Relaxed structures from a DFT study of CoCp(CO)2 adsorbed on AlN(0001), with NH2 on three in four of the top Al atoms and NH3 on the rest

They can include metastable forms and reference structures, such as a clean host or a free molecule. Learned potentials proposed many of the starting structures, and made any amorphous part.

A slab (Al48C7CoH41N60O2), relaxed in r2SCAN+rVV10 with the first 57 atoms held:
159
Lattice="10.7517 0 0 -5.3759 9.3113 0 0 0 33" pbc="T T F"
H 1.787 0.009 5
H -0.886 1.552 5
H 1.786 3.095 5
H 7.163 3.113 5
H 4.49 4.656 5
H 1.787 6.216 5
H 7.163 6.199 5
H -0.885 7.759 5
H 1.787 9.303 5
N 7.169 0.002 6.022
N 4.48 1.552 6.023
N 9.854 1.552 6.022
N 1.793 3.106 6.022
N 7.169 3.103 6.022
N -0.896 4.656 6.023
N 4.478 4.656 6.022
N -3.583 6.209 6.023
N 1.793 6.206 6.022
N -0.897 7.76 6.023
N 4.48 7.759 6.023
N -3.583 9.31 6.023
Al 3.621 0.063 6.587
Al 0.896 1.552 6.617
Al 6.199 1.552 6.587
Al 3.62 3.041 6.587
Al -1.755 3.167 6.587
Al 0.823 4.656 6.587
Al 6.272 4.656 6.617
Al -1.755 6.144 6.587
Al 3.62 6.271 6.587
Al 0.896 7.76 6.617
Al 6.199 7.759 6.587
Al 3.621 9.248 6.587
N 3.584 0 8.482
N 8.96 0 8.482
N 0.896 1.552 8.482
N 6.272 1.552 8.482
N -1.792 3.104 8.482
N 3.584 3.104 8.482
N 0.896 4.656 8.482
N 6.272 4.656 8.482
N -1.792 6.207 8.482
N 3.584 6.207 8.482
N -4.48 7.759 8.482
N 0.896 7.759 8.482
Al 1.792 0 9.07
Al 7.168 0 9.07
Al -0.896 1.552 9.07
Al 4.48 1.552 9.07
Al 1.792 3.104 9.07
Al 7.168 3.104 9.07
Al -0.896 4.656 9.07
Al 4.48 4.656 9.07
Al -3.584 6.207 9.07
Al 1.792 6.207 9.07
Al -0.896 7.759 9.07
Al 4.48 7.759 9.07
N 1.791 0.006 10.945
N 7.162 6.203 10.946
N -0.889 7.757 10.946
N -0.893 1.548 10.951
N 4.481 1.553 10.958
N 1.787 3.102 10.95
N 7.168 3.108 10.951
N -0.894 4.654 10.957
N 4.483 4.652 10.951
N 1.795 6.213 10.951
N 4.478 7.758 10.958
N 1.788 9.31 10.952
Al 8.953 0.002 11.568
Al 0.895 1.553 11.581
Al 6.278 1.556 11.568
Al 3.576 3.107 11.566
Al 8.959 3.096 11.564
Al 0.905 4.661 11.564
Al 6.27 4.654 11.583
Al -1.798 6.212 11.551
Al 3.586 6.199 11.569
Al -4.474 7.763 11.554
Al 0.898 7.759 11.583
Al -1.793 9.304 11.554
N -1.785 3.094 13.446
N 3.566 3.099 13.45
N 0.906 4.673 13.448
N -1.803 6.211 13.426
N -4.471 7.768 13.429
N -1.79 9.298 13.429
N 0.894 1.552 13.459
N 6.275 1.564 13.454
N 6.27 4.655 13.462
N 3.598 6.193 13.455
N 0.897 7.758 13.463
N 3.571 9.306 13.453
Al 4.473 1.545 13.97
Al -0.896 4.661 13.957
Al 4.489 7.758 13.974
Al 1.799 0.004 14.067
Al 7.154 0.004 14.09
Al 9.856 1.538 14.089
Al 1.769 3.107 14.081
Al 7.179 3.115 14.087
Al 4.485 4.63 14.091
Al 1.81 6.223 14.088
Al 7.16 6.214 14.06
Al -0.897 7.748 14.061
N 7 0.048 15.937
N 1.88 0.092 15.929
N 9.893 1.404 15.927
N 4.424 1.479 15.903
N 1.588 3.163 15.92
N 7.307 3.222 15.937
N 4.542 4.445 15.932
N -0.938 4.746 15.881
N 7.048 6.23 15.924
N 1.938 6.361 15.931
N -0.869 7.656 15.93
N 4.586 7.75 15.907
H 5.219 0.908 16.217
H 3.525 1.03 16.181
H -1.833 4.349 16.193
H 7.08 5.257 16.227
H -0.884 5.748 16.153
H 5.419 7.186 16.18
H -0.037 8.163 16.234
H 4.704 8.721 16.22
H 1.048 0.581 16.254
H 4.506 2.436 16.261
H -0.167 4.205 16.281
H 3.719 7.359 16.284
H 7.217 0.9 16.432
H -0.312 2.076 16.45
H 7.973 2.616 16.396
H 1.794 4.04 16.374
H 3.694 4.221 16.432
H 2.58 5.755 16.422
H -2.915 6.663 16.39
H -1.633 8.174 16.351
H -3.543 8.51 16.404
H 1.974 8.558 16.447
H 9.104 1.094 16.473
H 1.916 2.41 16.509
H 6.443 3.271 16.463
H 5.082 5.089 16.495
H 1.11 6.478 16.501
H -1.098 6.623 18.193
H 7.912 4.58 18.392
O 2.504 4.562 18.805
O -0.179 1.418 19.131
C 1.395 4.44 19.099
C -1.281 6.014 19.068
C -2.188 4.946 19.171
C -0.208 2.558 19.288
Co -0.246 4.253 19.546
C -0.593 6.123 20.329
C -2.066 4.394 20.496
H 0.185 6.837 20.552
H 8.133 3.546 20.871
C -1.11 5.15 21.223
H -0.807 4.987 22.244

A slab (Al48C7CoH41N60O2), relaxed in r2SCAN+rVV10 with the first 57 atoms held:
159
Lattice="10.7517 0 0 -5.3759 9.3113 0 0 0 33" pbc="T T F"
H 1.787 0.009 5
H -0.886 1.552 5
H 1.786 3.095 5
H 7.163 3.113 5
H 4.49 4.656 5
H 1.787 6.216 5
H 7.163 6.199 5
H -0.885 7.759 5
H 1.787 9.303 5
N 7.169 0.002 6.022
N 4.48 1.552 6.023
N 9.854 1.552 6.022
N 1.793 3.106 6.022
N 7.169 3.103 6.022
N -0.896 4.656 6.023
N 4.478 4.656 6.022
N -3.583 6.209 6.023
N 1.793 6.206 6.022
N -0.897 7.76 6.023
N 4.48 7.759 6.023
N -3.583 9.31 6.023
Al 3.621 0.063 6.587
Al 0.896 1.552 6.617
Al 6.199 1.552 6.587
Al 3.62 3.041 6.587
Al -1.755 3.167 6.587
Al 0.823 4.656 6.587
Al 6.272 4.656 6.617
Al -1.755 6.144 6.587
Al 3.62 6.271 6.587
Al 0.896 7.76 6.617
Al 6.199 7.759 6.587
Al 3.621 9.248 6.587
N 3.584 0 8.482
N 8.96 0 8.482
N 0.896 1.552 8.482
N 6.272 1.552 8.482
N -1.792 3.104 8.482
N 3.584 3.104 8.482
N 0.896 4.656 8.482
N 6.272 4.656 8.482
N -1.792 6.207 8.482
N 3.584 6.207 8.482
N -4.48 7.759 8.482
N 0.896 7.759 8.482
Al 1.792 0 9.07
Al 7.168 0 9.07
Al -0.896 1.552 9.07
Al 4.48 1.552 9.07
Al 1.792 3.104 9.07
Al 7.168 3.104 9.07
Al -0.896 4.656 9.07
Al 4.48 4.656 9.07
Al -3.584 6.207 9.07
Al 1.792 6.207 9.07
Al -0.896 7.759 9.07
Al 4.48 7.759 9.07
N 1.79 0.007 10.946
N 7.162 6.203 10.945
N -0.89 7.756 10.946
N -0.893 1.549 10.952
N 4.48 1.554 10.957
N 1.786 3.103 10.951
N 7.169 3.108 10.951
N -0.895 4.654 10.959
N 4.483 4.652 10.95
N 1.793 6.212 10.951
N 4.477 7.759 10.958
N 1.788 9.309 10.951
Al 8.953 0.003 11.568
Al 0.895 1.554 11.582
Al 6.278 1.555 11.565
Al 3.575 3.108 11.564
Al 8.96 3.097 11.568
Al 0.902 4.661 11.569
Al 6.271 4.654 11.582
Al -1.798 6.211 11.554
Al 3.584 6.199 11.566
Al -4.474 7.761 11.553
Al 0.898 7.758 11.583
Al -1.793 9.304 11.551
N 6.275 1.563 13.447
N 3.563 3.102 13.448
N -1.805 6.211 13.429
N 3.596 6.194 13.45
N -4.471 7.766 13.428
N -1.791 9.3 13.425
N 0.895 1.554 13.461
N -1.782 3.095 13.454
N 0.901 4.674 13.455
N 6.272 4.654 13.459
N 0.896 7.758 13.463
N 3.57 9.307 13.454
Al 4.474 1.549 13.959
Al -0.9 4.664 13.975
Al 4.488 7.757 13.97
Al 1.8 0.004 14.057
Al 7.151 0.004 14.089
Al 9.858 1.537 14.09
Al 1.768 3.111 14.087
Al 7.179 3.111 14.089
Al 4.487 4.633 14.082
Al 1.81 6.223 14.09
Al 7.159 6.211 14.066
Al -0.899 7.75 14.06
N 1.862 0.073 15.926
N 6.993 0.06 15.939
N 9.896 1.38 15.937
N 4.42 1.468 15.884
N 1.581 3.151 15.93
N 7.28 3.21 15.928
N 4.529 4.445 15.92
N -0.942 4.754 15.907
N 7.042 6.237 15.928
N 1.94 6.367 15.931
N -0.858 7.647 15.924
N 4.568 7.745 15.902
H 1.005 0.539 16.226
H 5.212 0.891 16.196
H 3.527 1.016 16.157
H -1.841 4.369 16.221
H -0.87 5.757 16.18
H 5.405 7.19 16.181
H -0.033 8.162 16.228
H 4.666 8.718 16.218
H 4.504 2.407 16.283
H -0.169 4.198 16.284
H 7.036 5.271 16.252
H 3.697 7.339 16.26
H -3.584 8.462 16.343
H 7.183 0.938 16.402
H 9.05 1.136 16.429
H 1.786 4.009 16.422
H 3.665 4.184 16.374
H 2.554 5.745 16.436
H -2.913 6.643 16.405
H -1.629 8.114 16.387
H -0.341 2.084 16.451
H 1.892 2.375 16.499
H 7.945 2.676 16.466
H 6.427 3.342 16.456
H 5.017 5.105 16.511
H 1.11 6.516 16.49
H 2.001 8.597 16.466
H 2.75 0.4 18.168
H -0.012 9.162 18.48
O 2.824 4.591 18.805
C 3.335 0.544 19.067
C 3.445 3.666 19.105
O 6.859 3.663 19.146
C 4.701 0.26 19.229
C 5.858 3.116 19.302
Co 4.37 2.301 19.56
C 2.863 1.116 20.3
H 1.857 1.463 20.48
C 5.077 0.648 20.566
H 6.069 0.571 20.982
C 3.93 1.139 21.239
H 3.886 1.501 22.253

A slab (Al48C7CoH41N60O2), relaxed in r2SCAN+rVV10 with the first 57 atoms held:
159
Lattice="10.7517 0 0 -5.3759 9.3113 0 0 0 33" pbc="T T F"
H 1.787 0.009 5
H -0.886 1.552 5
H 1.786 3.095 5
H 7.163 3.113 5
H 4.49 4.656 5
H 1.787 6.216 5
H 7.163 6.199 5
H -0.885 7.759 5
H 1.787 9.303 5
N 7.169 0.002 6.022
N 4.48 1.552 6.023
N 9.854 1.552 6.022
N 1.793 3.106 6.022
N 7.169 3.103 6.022
N -0.896 4.656 6.023
N 4.478 4.656 6.022
N -3.583 6.209 6.023
N 1.793 6.206 6.022
N -0.897 7.76 6.023
N 4.48 7.759 6.023
N -3.583 9.31 6.023
Al 3.621 0.063 6.587
Al 0.896 1.552 6.617
Al 6.199 1.552 6.587
Al 3.62 3.041 6.587
Al -1.755 3.167 6.587
Al 0.823 4.656 6.587
Al 6.272 4.656 6.617
Al -1.755 6.144 6.587
Al 3.62 6.271 6.587
Al 0.896 7.76 6.617
Al 6.199 7.759 6.587
Al 3.621 9.248 6.587
N 3.584 0 8.482
N 8.96 0 8.482
N 0.896 1.552 8.482
N 6.272 1.552 8.482
N -1.792 3.104 8.482
N 3.584 3.104 8.482
N 0.896 4.656 8.482
N 6.272 4.656 8.482
N -1.792 6.207 8.482
N 3.584 6.207 8.482
N -4.48 7.759 8.482
N 0.896 7.759 8.482
Al 1.792 0 9.07
Al 7.168 0 9.07
Al -0.896 1.552 9.07
Al 4.48 1.552 9.07
Al 1.792 3.104 9.07
Al 7.168 3.104 9.07
Al -0.896 4.656 9.07
Al 4.48 4.656 9.07
Al -3.584 6.207 9.07
Al 1.792 6.207 9.07
Al -0.896 7.759 9.07
Al 4.48 7.759 9.07
N 1.791 0.006 10.945
N 7.163 6.202 10.945
N -0.888 7.756 10.946
N -0.892 1.548 10.952
N 4.481 1.555 10.957
N 1.787 3.103 10.951
N 7.17 3.108 10.952
N -0.894 4.654 10.958
N 4.484 4.652 10.951
N 1.794 6.212 10.951
N 4.477 7.759 10.958
N 1.788 9.309 10.952
Al -1.791 9.304 11.55
Al 8.954 0.003 11.568
Al 0.895 1.554 11.581
Al 6.279 1.555 11.566
Al 3.576 3.107 11.566
Al 8.961 3.097 11.567
Al 0.903 4.661 11.568
Al 6.272 4.654 11.582
Al -1.797 6.211 11.553
Al 3.585 6.199 11.568
Al -4.474 7.761 11.551
Al 0.899 7.759 11.583
N -1.804 6.211 13.428
N -4.471 7.766 13.425
N -1.787 9.298 13.423
N 0.897 1.553 13.459
N 6.276 1.563 13.45
N -1.78 3.095 13.452
N 3.564 3.1 13.451
N 0.903 4.674 13.454
N 6.272 4.654 13.46
N 3.597 6.193 13.453
N 0.9 7.758 13.463
N 3.572 9.308 13.454
Al 4.475 1.545 13.965
Al -0.898 4.665 13.972
Al 4.489 7.757 13.971
Al 1.803 0.002 14.052
Al 7.154 0.006 14.094
Al 9.86 1.537 14.089
Al 1.769 3.109 14.087
Al 7.181 3.113 14.088
Al 4.488 4.632 14.085
Al 1.811 6.223 14.091
Al 7.159 6.213 14.065
Al -0.894 7.749 14.058
N 1.865 0.08 15.915
N 7.001 0.059 15.938
N 9.899 1.384 15.938
N 4.422 1.479 15.893
N 1.579 3.163 15.931
N 7.292 3.231 15.927
N 4.53 4.444 15.927
N -0.949 4.754 15.905
N 7.043 6.245 15.928
N 1.927 6.366 15.933
N -0.882 7.66 15.925
N 4.57 7.751 15.903
H 1.017 0.57 16.199
H 5.214 0.906 16.211
H 3.528 1.037 16.185
H -1.85 4.353 16.203
H -0.895 5.755 16.183
H 5.406 7.195 16.182
H -0.061 8.173 16.246
H 4.67 8.726 16.216
H 4.51 2.431 16.263
H -0.173 4.207 16.285
H 7.051 5.28 16.253
H 3.7 7.351 16.266
H -1.662 8.177 16.318
H 7.163 0.917 16.445
H 9.049 1.14 16.424
H -0.351 2.105 16.442
H 6.429 3.349 16.442
H 1.778 4.042 16.388
H 3.659 4.214 16.383
H -2.906 6.661 16.387
H -3.598 8.483 16.358
H 1.928 2.414 16.516
H 7.919 2.643 16.453
H 5.029 5.107 16.507
H 2.549 5.765 16.455
H 1.099 6.526 16.49
H 1.964 8.579 16.47
H 1.171 0.89 18.441
H -1.991 8.685 18.448
O 6.312 2.263 18.85
O 2.881 4.679 18.831
C 5.2 2.165 19.137
C 3.154 3.598 19.126
C 1.868 0.783 19.257
C -2.35 9.3 19.259
Co 3.55 1.991 19.567
C 3.684 0.177 20.526
C 1.806 1.468 20.522
H 1.041 2.172 20.812
H -0.761 9.028 20.818
C 2.906 1.06 21.321
H 3.132 1.391 22.322

A slab (Al48C7CoH41N60O2), relaxed in r2SCAN+rVV10 with the first 57 atoms held:
159
Lattice="10.7517 0 0 -5.3759 9.3113 0 0 0 33" pbc="T T F"
H 1.787 0.009 5
H -0.886 1.552 5
H 1.786 3.095 5
H 7.163 3.113 5
H 4.49 4.656 5
H 1.787 6.216 5
H 7.163 6.199 5
H -0.885 7.759 5
H 1.787 9.303 5
N 7.169 0.002 6.022
N 4.48 1.552 6.023
N 9.854 1.552 6.022
N 1.793 3.106 6.022
N 7.169 3.103 6.022
N -0.896 4.656 6.023
N 4.478 4.656 6.022
N -3.583 6.209 6.023
N 1.793 6.206 6.022
N -0.897 7.76 6.023
N 4.48 7.759 6.023
N -3.583 9.31 6.023
Al 3.621 0.063 6.587
Al 0.896 1.552 6.617
Al 6.199 1.552 6.587
Al 3.62 3.041 6.587
Al -1.755 3.167 6.587
Al 0.823 4.656 6.587
Al 6.272 4.656 6.617
Al -1.755 6.144 6.587
Al 3.62 6.271 6.587
Al 0.896 7.76 6.617
Al 6.199 7.759 6.587
Al 3.621 9.248 6.587
N 3.584 0 8.482
N 8.96 0 8.482
N 0.896 1.552 8.482
N 6.272 1.552 8.482
N -1.792 3.104 8.482
N 3.584 3.104 8.482
N 0.896 4.656 8.482
N 6.272 4.656 8.482
N -1.792 6.207 8.482
N 3.584 6.207 8.482
N -4.48 7.759 8.482
N 0.896 7.759 8.482
Al 1.792 0 9.07
Al 7.168 0 9.07
Al -0.896 1.552 9.07
Al 4.48 1.552 9.07
Al 1.792 3.104 9.07
Al 7.168 3.104 9.07
Al -0.896 4.656 9.07
Al 4.48 4.656 9.07
Al -3.584 6.207 9.07
Al 1.792 6.207 9.07
Al -0.896 7.759 9.07
Al 4.48 7.759 9.07
N 1.79 0.007 10.946
N 7.163 6.203 10.946
N -0.89 7.756 10.946
N -0.893 1.549 10.952
N 4.48 1.553 10.957
N 1.785 3.102 10.95
N 7.17 3.108 10.951
N -0.895 4.654 10.958
N 4.483 4.651 10.95
N 1.793 6.212 10.951
N 4.478 7.759 10.958
N 1.788 9.309 10.952
Al 8.953 0.004 11.568
Al 0.894 1.553 11.584
Al 6.278 1.556 11.566
Al 3.574 3.105 11.562
Al 8.961 3.097 11.569
Al 0.902 4.661 11.568
Al 6.272 4.654 11.58
Al -1.797 6.211 11.555
Al 3.584 6.199 11.565
Al -4.474 7.762 11.553
Al 0.897 7.759 11.583
Al -1.793 9.303 11.552
N 6.274 1.565 13.45
N 3.563 3.096 13.445
N -1.805 6.21 13.431
N 3.597 6.193 13.449
N -4.471 7.767 13.429
N -1.791 9.297 13.427
N 0.894 1.553 13.463
N -1.782 3.095 13.454
N 0.902 4.674 13.453
N 6.272 4.655 13.458
N 0.896 7.758 13.461
N 3.571 9.308 13.453
Al 4.473 1.543 13.964
Al -0.897 4.663 13.976
Al 4.488 7.758 13.968
Al 1.8 0.004 14.065
Al 7.152 0.005 14.089
Al 9.857 1.537 14.096
Al 1.769 3.11 14.086
Al 7.178 3.113 14.087
Al 4.485 4.629 14.071
Al 1.81 6.224 14.085
Al 7.158 6.214 14.062
Al -0.897 7.749 14.065
N 1.873 0.093 15.928
N 6.994 0.062 15.93
N 9.887 1.387 15.94
N 4.419 1.477 15.896
N 1.592 3.159 15.926
N 7.293 3.225 15.933
N 4.533 4.43 15.912
N -0.936 4.749 15.908
N 7.046 6.221 15.931
N 1.938 6.367 15.925
N -0.86 7.645 15.928
N 4.576 7.747 15.899
H 1.019 0.555 16.241
H 5.215 0.905 16.209
H 3.519 1.032 16.174
H 4.504 2.441 16.238
H -1.83 4.355 16.224
H 7.09 5.24 16.21
H -0.872 5.751 16.186
H 5.409 7.189 16.179
H -0.035 8.153 16.245
H 4.681 8.719 16.218
H -0.162 4.201 16.29
H 3.706 7.351 16.266
H 7.187 0.922 16.42
H 7.951 2.638 16.424
H 1.766 4.025 16.416
H 3.651 4.23 16.364
H 2.569 5.765 16.436
H -2.898 6.638 16.381
H -1.626 8.12 16.392
H -3.529 8.505 16.394
H 9.069 1.091 16.451
H -0.347 2.075 16.471
H 1.88 2.385 16.509
H 6.429 3.306 16.455
H 5.022 5.117 16.47
H 1.109 6.509 16.487
H 1.968 8.59 16.466
H 6.16 5.628 18.334
H 4.74 3.349 18.515
O 3.056 8.464 18.808
O 0.904 4.907 18.875
C 1.976 5.238 19.137
C 3.259 7.366 19.09
C 5.586 5.289 19.185
C 4.844 4.099 19.283
Co 3.567 5.739 19.533
C 5.402 6.012 20.415
C 4.206 4.08 20.573
H 5.827 6.98 20.636
H 3.549 3.302 20.932
C 4.585 5.244 21.288
H 4.275 5.514 22.284

A slab (Al48C7CoH41N60O2), relaxed in r2SCAN+rVV10 with the first 57 atoms held:
159
Lattice="10.7517 0 0 -5.3759 9.3113 0 0 0 33" pbc="T T F"
H 1.787 0.009 5
H -0.886 1.552 5
H 1.786 3.095 5
H 7.163 3.113 5
H 4.49 4.656 5
H 1.787 6.216 5
H 7.163 6.199 5
H -0.885 7.759 5
H 1.787 9.303 5
N 7.169 0.002 6.022
N 4.48 1.552 6.023
N 9.854 1.552 6.022
N 1.793 3.106 6.022
N 7.169 3.103 6.022
N -0.896 4.656 6.023
N 4.478 4.656 6.022
N -3.583 6.209 6.023
N 1.793 6.206 6.022
N -0.897 7.76 6.023
N 4.48 7.759 6.023
N -3.583 9.31 6.023
Al 3.621 0.063 6.587
Al 0.896 1.552 6.617
Al 6.199 1.552 6.587
Al 3.62 3.041 6.587
Al -1.755 3.167 6.587
Al 0.823 4.656 6.587
Al 6.272 4.656 6.617
Al -1.755 6.144 6.587
Al 3.62 6.271 6.587
Al 0.896 7.76 6.617
Al 6.199 7.759 6.587
Al 3.621 9.248 6.587
N 3.584 0 8.482
N 8.96 0 8.482
N 0.896 1.552 8.482
N 6.272 1.552 8.482
N -1.792 3.104 8.482
N 3.584 3.104 8.482
N 0.896 4.656 8.482
N 6.272 4.656 8.482
N -1.792 6.207 8.482
N 3.584 6.207 8.482
N -4.48 7.759 8.482
N 0.896 7.759 8.482
Al 1.792 0 9.07
Al 7.168 0 9.07
Al -0.896 1.552 9.07
Al 4.48 1.552 9.07
Al 1.792 3.104 9.07
Al 7.168 3.104 9.07
Al -0.896 4.656 9.07
Al 4.48 4.656 9.07
Al -3.584 6.207 9.07
Al 1.792 6.207 9.07
Al -0.896 7.759 9.07
Al 4.48 7.759 9.07
N 1.796 0.007 10.949
N -0.893 1.552 10.947
N 1.787 3.102 10.946
N 7.168 3.108 10.948
N 4.481 4.652 10.947
N 7.168 6.203 10.949
N -0.891 7.756 10.949
N 4.478 1.55 10.958
N -0.896 4.657 10.964
N 1.79 6.217 10.953
N 4.482 7.757 10.952
N 1.785 9.306 10.955
Al 8.958 0.003 11.553
Al 0.895 1.554 11.579
Al 6.276 1.558 11.562
Al 3.576 3.106 11.564
Al 8.957 3.097 11.567
Al 0.906 4.658 11.561
Al 6.269 4.654 11.579
Al -1.796 6.216 11.568
Al 3.584 6.2 11.561
Al -4.47 7.763 11.552
Al 0.888 7.758 11.592
Al -1.788 9.301 11.566
N 6.276 1.567 13.442
N 3.568 3.097 13.443
N 0.91 4.67 13.44
N 6.265 4.654 13.449
N 3.589 6.201 13.443
N -4.467 7.772 13.423
N 3.582 9.307 13.427
N 0.891 1.554 13.451
N -1.788 3.098 13.454
N -1.796 6.221 13.457
N 0.875 7.761 13.489
N -1.776 9.291 13.454
Al 4.484 1.552 13.969
Al -0.888 4.657 13.952
Al 4.491 7.76 13.953
Al 1.798 0.012 14.062
Al 7.17 0.009 14.051
Al 9.856 1.538 14.091
Al 1.773 3.106 14.087
Al 7.177 3.12 14.096
Al 4.481 4.64 14.082
Al 1.805 6.219 14.083
Al 7.148 6.212 14.072
Al -0.91 7.754 14.116
N 1.914 0.156 15.891
N 7.172 0.16 15.896
N 9.93 1.421 15.943
N 4.409 1.531 15.898
N 7.171 3.066 15.938
N 1.64 3.169 15.915
N 4.435 4.456 15.921
N -0.848 4.812 15.871
N 6.933 6.186 15.894
N 1.731 6.273 15.926
O -1.082 7.678 15.917
N 4.567 7.772 15.887
H 3.484 1.095 16.13
H 7.192 1.174 16.102
H 0.002 5.358 16.116
H 5.423 7.214 16.129
H 4.453 2.508 16.221
H -1.663 5.322 16.21
H 4.648 8.758 16.195
H 1.057 0.462 16.335
H 5.153 1.006 16.345
H -0.089 2.028 16.304
H 3.526 4.201 16.29
H 6.89 5.25 16.277
H 3.741 7.329 16.283
H 2.615 9.089 16.35
H 6.317 3.394 16.375
H -0.78 3.926 16.362
H 1.365 7.068 16.429
H -3.115 8.685 16.431
H 9.091 1.596 16.477
H 1.926 2.407 16.511
H 7.937 3.309 16.547
H 1.533 4.015 16.451
H 4.881 5.129 16.529
H 2.407 5.805 16.511
H -3.288 6.732 16.573
H 0.787 8.838 16.969
C -1.004 7.776 17.231
N 0.095 8.388 17.659
H -4.743 8.591 18.252
H 2.864 0.765 18.506
C -1.943 5.599 18.535
O -1.814 4.437 18.583
Co -2.195 7.264 18.611
H 0.205 8.456 18.657
C -3.933 8.41 18.94
C -2.758 9.206 19.095
C -3.843 7.357 19.88
H 6.203 6.55 20.002
C -1.98 8.688 20.176
C -2.637 7.528 20.639
H -1.071 9.113 20.573
H -2.294 6.87 21.421
